Relaxed surfaces of Hf4ZnN2 (Cmcm)

Miller indices refer to the conventional cell with roughly a = 3.3 Å, b = 11.1 Å, c = 11.5 Å. A slab's termination, or an adsorbate's site, needn't be the most stable one. Unless it was free, the lattice is the bulk crystal's, which may come from another functional.

A (130) slab with H added as an adsorbate (HHf32N16Zn8), relaxed in RPBE with the first 28 atoms held:
57
Lattice="7.511 0 0 0 11.557 0 0 0 24.1183" pbc="T T F"
Zn 7.36 8.668 5.936
Hf 2.539 8.668 6.552
Hf 5.268 7 6.681
Hf 5.268 10.335 6.681
N 3.095 6.504 6.851
N 3.095 10.831 6.851
N 6.069 0.724 7.22
N 6.069 5.054 7.22
Hf 0.804 5.838 7.28
Hf 0.804 11.498 7.28
Hf 3.902 1.215 7.642
Zn 1.684 2.889 7.587
Hf 6.5 2.889 7.644
Hf 3.902 4.564 7.642
Hf 0.36 8.668 8.782
Zn 5.18 8.668 8.792
Hf 3.016 7.015 9.1
Hf 3.016 10.32 9.1
N 0.799 6.482 9.357
N 0.799 10.854 9.357
Hf 6.087 5.781 9.582
Hf 6.087 11.554 9.582
N 3.866 0.723 9.823
N 3.866 5.055 9.823
Hf 1.687 1.266 10.101
Hf 1.687 4.512 10.101
Hf 4.37 2.889 10.19
Zn 7.016 2.889 10.288
Zn 2.936 8.668 11.332
Hf 5.58 8.668 11.433
Hf 0.752 7.046 11.518
Hf 0.752 10.289 11.518
N 6.082 6.501 11.802
N 6.083 10.834 11.802
Hf 3.861 0.007 12.039
Hf 3.861 5.772 12.039
N 1.646 0.703 12.264
N 1.646 5.075 12.264
Hf 6.943 1.233 12.514
Hf 6.943 4.545 12.514
Hf 2.099 2.889 12.829
Zn 4.786 2.889 12.815
Hf 6.038 6.989 13.982
Zn 0.747 8.667 14.039
Hf 3.443 8.668 13.981
Hf 6.038 10.346 13.982
Hf 1.641 0.072 14.342
Hf 1.641 5.707 14.342
N 3.872 6.492 14.396
N 3.872 10.843 14.396
N 6.874 0.715 14.758
N 6.874 5.063 14.758
Hf 4.692 1.243 14.946
Hf 4.692 4.535 14.946
Hf 7.413 2.889 15.053
Zn 2.568 2.889 15.616
H 5.572 2.889 15.987

A (130) slab with H added as an adsorbate (HHf32N16Zn8), relaxed in RPBE with the first 28 atoms held:
57
Lattice="7.511 0 0 0 11.557 0 0 0 24.1183" pbc="T T F"
Zn 7.36 8.668 5.936
Hf 2.539 8.668 6.552
Hf 5.268 7 6.681
Hf 5.268 10.335 6.681
N 3.095 6.504 6.851
N 3.095 10.831 6.851
N 6.069 0.724 7.22
N 6.069 5.054 7.22
Hf 0.804 5.838 7.28
Hf 0.804 11.498 7.28
Hf 3.902 1.215 7.642
Zn 1.684 2.889 7.587
Hf 6.5 2.889 7.644
Hf 3.902 4.564 7.642
Hf 0.36 8.668 8.782
Zn 5.18 8.668 8.792
Hf 3.016 7.015 9.1
Hf 3.016 10.32 9.1
N 0.799 6.482 9.357
N 0.799 10.854 9.357
Hf 6.087 5.781 9.582
Hf 6.087 11.554 9.582
N 3.866 0.723 9.823
N 3.866 5.055 9.823
Hf 1.687 1.266 10.101
Hf 1.687 4.512 10.101
Hf 4.37 2.889 10.19
Zn 7.016 2.889 10.288
Zn 2.928 8.668 11.341
Hf 5.575 8.668 11.443
Hf 0.747 7.04 11.513
Hf 0.747 10.296 11.513
N 6.09 6.5 11.816
N 6.09 10.836 11.816
Hf 3.869 5.781 12.033
Hf 3.869 11.554 12.033
N 1.644 0.703 12.264
N 1.644 5.076 12.264
Hf 6.938 1.248 12.513
Hf 6.938 4.53 12.513
Hf 2.084 2.889 12.845
Zn 4.775 2.889 12.817
Hf 6.047 7.008 14.002
Zn 0.776 8.668 13.99
Hf 3.478 8.668 13.974
Hf 6.047 10.327 14.002
Hf 1.646 0.045 14.329
Hf 1.646 5.733 14.329
N 3.848 6.472 14.377
N 3.848 10.864 14.377
N 6.848 0.726 14.748
N 6.848 5.053 14.749
Hf 4.678 1.232 14.924
Hf 4.677 4.547 14.924
H 5.33 8.668 15.041
Hf 7.407 2.889 15.066
Zn 2.583 2.889 15.685

A (130) slab with Cl added as an adsorbate (ClHf32N16Zn8), relaxed in RPBE with the first 28 atoms held:
57
Lattice="7.511 0 0 0 11.557 0 0 0 24.1183" pbc="T T F"
Zn 7.36 8.668 5.936
Hf 2.539 8.668 6.552
Hf 5.268 7 6.681
Hf 5.268 10.335 6.681
N 3.095 6.504 6.851
N 3.095 10.831 6.851
N 6.069 0.724 7.22
N 6.069 5.054 7.22
Hf 0.804 5.838 7.28
Hf 0.804 11.498 7.28
Hf 3.902 1.215 7.642
Zn 1.684 2.889 7.587
Hf 6.5 2.889 7.644
Hf 3.902 4.564 7.642
Hf 0.36 8.668 8.782
Zn 5.18 8.668 8.792
Hf 3.016 7.015 9.1
Hf 3.016 10.32 9.1
N 0.799 6.482 9.357
N 0.799 10.854 9.357
Hf 6.087 5.781 9.582
Hf 6.087 11.554 9.582
N 3.866 0.723 9.823
N 3.866 5.055 9.823
Hf 1.687 1.266 10.101
Hf 1.687 4.512 10.101
Hf 4.37 2.889 10.19
Zn 7.016 2.889 10.288
Zn 2.934 8.668 11.334
Hf 5.578 8.668 11.425
Hf 0.752 7.045 11.515
Hf 0.752 10.29 11.515
N 6.08 6.504 11.796
N 6.08 10.832 11.796
Hf 3.862 0.009 12.044
Hf 3.862 5.77 12.044
N 1.638 0.702 12.259
N 1.638 5.077 12.259
Hf 6.929 1.234 12.509
Hf 6.929 4.544 12.509
Hf 2.078 2.889 12.783
Zn 4.767 2.889 12.876
Hf 6.051 6.999 13.967
Zn 0.758 8.668 14.037
Hf 3.449 8.668 13.986
Hf 6.051 10.336 13.967
Hf 1.627 0.083 14.338
Hf 1.627 5.695 14.338
N 3.875 6.492 14.402
N 3.875 10.843 14.402
N 6.879 0.705 14.746
N 6.879 5.074 14.746
Hf 4.687 1.192 14.993
Hf 4.687 4.586 14.992
Hf 7.408 2.889 15.053
Zn 2.544 2.889 15.512
Cl 5.67 2.889 16.999

A (130) slab with Cl added as an adsorbate (ClHf32N16Zn8), relaxed in RPBE with the first 28 atoms held:
57
Lattice="7.511 0 0 0 11.557 0 0 0 24.1183" pbc="T T F"
Zn 7.36 8.668 5.936
Hf 2.539 8.668 6.552
Hf 5.268 7 6.681
Hf 5.268 10.335 6.681
N 3.095 6.504 6.851
N 3.095 10.831 6.851
N 6.069 0.724 7.22
N 6.069 5.054 7.22
Hf 0.804 5.838 7.28
Hf 0.804 11.498 7.28
Hf 3.902 1.215 7.642
Zn 1.684 2.889 7.587
Hf 6.5 2.889 7.644
Hf 3.902 4.564 7.642
Hf 0.36 8.668 8.782
Zn 5.18 8.668 8.792
Hf 3.016 7.015 9.1
Hf 3.016 10.32 9.1
N 0.799 6.482 9.357
N 0.799 10.854 9.357
Hf 6.087 5.781 9.582
Hf 6.087 11.554 9.582
N 3.866 0.723 9.823
N 3.866 5.055 9.823
Hf 1.687 1.266 10.101
Hf 1.687 4.512 10.101
Hf 4.37 2.889 10.19
Zn 7.016 2.889 10.288
Zn 2.925 8.668 11.361
Hf 0.743 7.032 11.51
Hf 5.576 8.668 11.473
Hf 0.743 10.304 11.51
N 6.088 6.494 11.817
N 6.087 10.842 11.818
Hf 3.872 0.005 12.034
Hf 3.872 5.774 12.034
N 1.645 0.705 12.258
N 1.645 5.073 12.258
Hf 6.935 1.257 12.512
Hf 6.935 4.521 12.512
Hf 2.081 2.889 12.833
Zn 4.766 2.89 12.82
Zn 0.787 8.668 13.917
Hf 6.063 6.979 14.014
Hf 3.469 8.668 14.01
Hf 6.063 10.356 14.014
Hf 1.65 0.061 14.323
Hf 1.65 5.717 14.323
N 3.839 6.449 14.339
N 3.839 10.886 14.338
N 6.864 0.735 14.761
N 6.864 5.043 14.761
Hf 4.689 1.237 14.93
Hf 4.69 4.542 14.93
Hf 7.424 2.889 15.069
Zn 2.596 2.889 15.68
Cl 5.332 8.667 16.009

A (130) slab with Cl added as an adsorbate (ClHf32N16Zn8), relaxed in RPBE with the first 28 atoms held:
57
Lattice="7.511 0 0 0 11.557 0 0 0 24.1183" pbc="T T F"
Zn 7.36 8.668 5.936
Hf 2.539 8.668 6.552
Hf 5.268 7 6.681
Hf 5.268 10.335 6.681
N 3.095 6.504 6.851
N 3.095 10.831 6.851
N 6.069 0.724 7.22
N 6.069 5.054 7.22
Hf 0.804 5.838 7.28
Hf 0.804 11.498 7.28
Hf 3.902 1.215 7.642
Zn 1.684 2.889 7.587
Hf 6.5 2.889 7.644
Hf 3.902 4.564 7.642
Hf 0.36 8.668 8.782
Zn 5.18 8.668 8.792
Hf 3.016 7.015 9.1
Hf 3.016 10.32 9.1
N 0.799 6.482 9.357
N 0.799 10.854 9.357
Hf 6.087 5.781 9.582
Hf 6.087 11.554 9.582
N 3.866 0.723 9.823
N 3.866 5.055 9.823
Hf 1.687 1.266 10.101
Hf 1.687 4.512 10.101
Hf 4.37 2.889 10.19
Zn 7.016 2.889 10.288
Zn 2.932 8.666 11.321
Hf 5.581 8.665 11.413
Hf 0.748 7.043 11.518
Hf 0.751 10.293 11.515
N 6.078 6.503 11.786
N 6.076 10.839 11.787
Hf 3.864 0.007 12.038
Hf 3.862 5.768 12.035
N 1.65 0.706 12.273
N 1.625 5.08 12.259
Hf 6.934 1.242 12.509
Hf 6.901 4.536 12.515
Hf 2.06 2.905 12.791
Zn 4.745 2.799 12.923
Hf 6.054 10.326 13.946
Hf 6.054 7.01 13.962
Zn 0.761 8.666 14.038
Hf 3.445 8.676 13.961
Hf 1.613 0.06 14.329
Hf 1.619 5.707 14.333
N 3.893 10.841 14.341
N 3.881 6.512 14.395
N 6.898 0.702 14.733
N 6.861 5.055 14.771
Hf 4.701 4.588 14.927
Hf 7.4 2.889 15.043
Hf 4.743 1.105 15.247
Zn 2.593 2.923 15.547
Cl 4.829 0.527 17.575
